Relaxed crystal structures

Rb2Sn2O3 (P42/nnm), relaxed in r2SCAN:
{"group": "P4_2/nnm", "origin": 1, "cell": {"a": 8.686, "c": 8.61}, "sites": [["Rb", "4g", 0, 0, 0.2468], ["Rb", "4d", 0, 0.5, 0.25], ["Sn", "8m", 0.2356, 0.2356, 0.0128], ["O", "8i", 0.2524, 0, 0], ["O", "4e", 0.25, 0.25, 0.25]]}

Rb2Sn2O3 (Pnma), relaxed in r2SCAN:
{"group": "Pnma", "cell": {"a": 13.528, "b": 6.024, "c": 8.817}, "sites": [["Rb", "4c", 0.1006, 0.25, 0.1531], ["Rb", "4c", 0.3499, 0.25, 0.9397], ["Sn", "4c", 0.1269, 0.25, 0.6808], ["Sn", "4c", 0.3086, 0.25, 0.388], ["O", "4c", 0.1627, 0.25, 0.4562], ["O", "8d", 0.222, 0.5031, 0.7338]]}

Rb2Sn2O3 (Pmmn), relaxed in r2SCAN:
{"group": "Pmmn", "origin": 1, "cell": {"a": 6.103, "b": 8.669, "c": 6.163}, "sites": [["Rb", "2a", 0, 0, 0.7514], ["Rb", "2b", 0, 0.5, 0.7606], ["Sn", "4e", 0, 0.2356, 0.2222], ["O", "2a", 0, 0, 0.2566], ["O", "4c", 0.25, 0.25, 0]]}
